Relaxed structures from a DFT study of perovskite SrTiO3 with 1 Ga for Ti and 1 Ta for Ti in 4 formula units; lowest arrangement found, stress-free

They can include metastable forms, forms that only their symmetry keeps from distorting, and reference structures, such as a clean host or a free molecule. Many lattices were held, and may come from another functional. Learned potentials proposed many of the starting structures, and made any amorphous part.

A crystal, started in the perovskite structure (GaSr4TaTi2O12), loosely relaxed in PBEsol with the lattice free:
{"group": "P-1", "cell": {"a": 5.514, "b": 5.515, "c": 7.889, "alpha": 89.97, "beta": 89.96, "gamma": 89.99}, "sites": [["Ga", "1h", 0.5, 0.5, 0.5], ["O", "2i", 0.0021, 0.9959, 0.7517], ["O", "2i", 0.2107, 0.7124, 0.497], ["O", "2i", 0.2269, 0.2687, 0.9992], ["O", "2i", 0.2687, 0.7731, 0.0028], ["O", "2i", 0.2877, 0.2107, 0.5008], ["O", "2i", 0.4978, 0.5039, 0.7552], ["Sr", "2i", 0.0006, 0.5003, 0.7559], ["Sr", "2i", 0.4999, 0.0003, 0.2441], ["Ta", "1b", 0, 0, 0.5], ["Ti", "1a", 0, 0, 0], ["Ti", "1e", 0.5, 0.5, 0]]}

A crystal, started in the perovskite structure (GaSr4TaTi2O12), loosely relaxed in PBEsol with the lattice free:
{"group": "P4/m", "cell": {"a": 5.504, "c": 7.912}, "sites": [["Ga", "1b", 0, 0, 0.5], ["O", "2g", 0, 0, 0.2426], ["O", "2h", 0.5, 0.5, 0.2493], ["O", "4j", 0.2029, 0.7022, 0], ["O", "4k", 0.2435, 0.2624, 0.5], ["Sr", "4i", 0, 0.5, 0.2671], ["Ta", "1c", 0.5, 0.5, 0], ["Ti", "1a", 0, 0, 0], ["Ti", "1d", 0.5, 0.5, 0.5]]}

A crystal, started in the perovskite structure (GaSr4TaTi2O12), relaxed in PBEsol with the lattice free:
{"group": "P4", "cell": {"a": 5.504, "c": 7.91}, "sites": [["Ga", "1a", 0, 0, 0.2488], ["O", "1a", 0, 0, 0.5006], ["O", "1a", 0, 0, 0.9961], ["O", "1b", 0.5, 0.5, 0.501], ["O", "1b", 0.5, 0.5, 0.9922], ["O", "4d", 0.205, 0.2975, 0.7479], ["O", "4d", 0.2429, 0.738, 0.2477], ["Sr", "2c", 0, 0.5, 0.0186], ["Sr", "2c", 0, 0.5, 0.4831], ["Ta", "1a", 0, 0, 0.7489], ["Ti", "1b", 0.5, 0.5, 0.2572], ["Ti", "1b", 0.5, 0.5, 0.7556]]}

A crystal, started in the perovskite structure (GaSr4TaTi2O12), relaxed in r2SCAN+rVV10 with the lattice free:
{"group": "P4", "cell": {"a": 5.511, "c": 7.906}, "sites": [["Ga", "1a", 0, 0, 0.2489], ["O", "1a", 0, 0, 0.5008], ["O", "1a", 0, 0, 0.9963], ["O", "1b", 0.5, 0.5, 0.5013], ["O", "1b", 0.5, 0.5, 0.9926], ["O", "4d", 0.2076, 0.2946, 0.7482], ["O", "4d", 0.2454, 0.7412, 0.2481], ["Sr", "2c", 0, 0.5, 0.0181], ["Sr", "2c", 0, 0.5, 0.483], ["Ta", "1a", 0, 0, 0.749], ["Ti", "1b", 0.5, 0.5, 0.2557], ["Ti", "1b", 0.5, 0.5, 0.7544]]}

A crystal, started in the perovskite structure (GaSr4TaTi2O12), relaxed in LDA with the lattice free:
{"group": "P4/m", "cell": {"a": 5.452, "c": 7.83}, "sites": [["Ga", "1c", 0.5, 0.5, 0], ["O", "2g", 0, 0, 0.2543], ["O", "2h", 0.5, 0.5, 0.2513], ["O", "4j", 0.2381, 0.2576, 0], ["O", "4k", 0.1987, 0.7018, 0.5], ["Sr", "4i", 0, 0.5, 0.2319], ["Ta", "1d", 0.5, 0.5, 0.5], ["Ti", "1a", 0, 0, 0], ["Ti", "1b", 0, 0, 0.5]]}
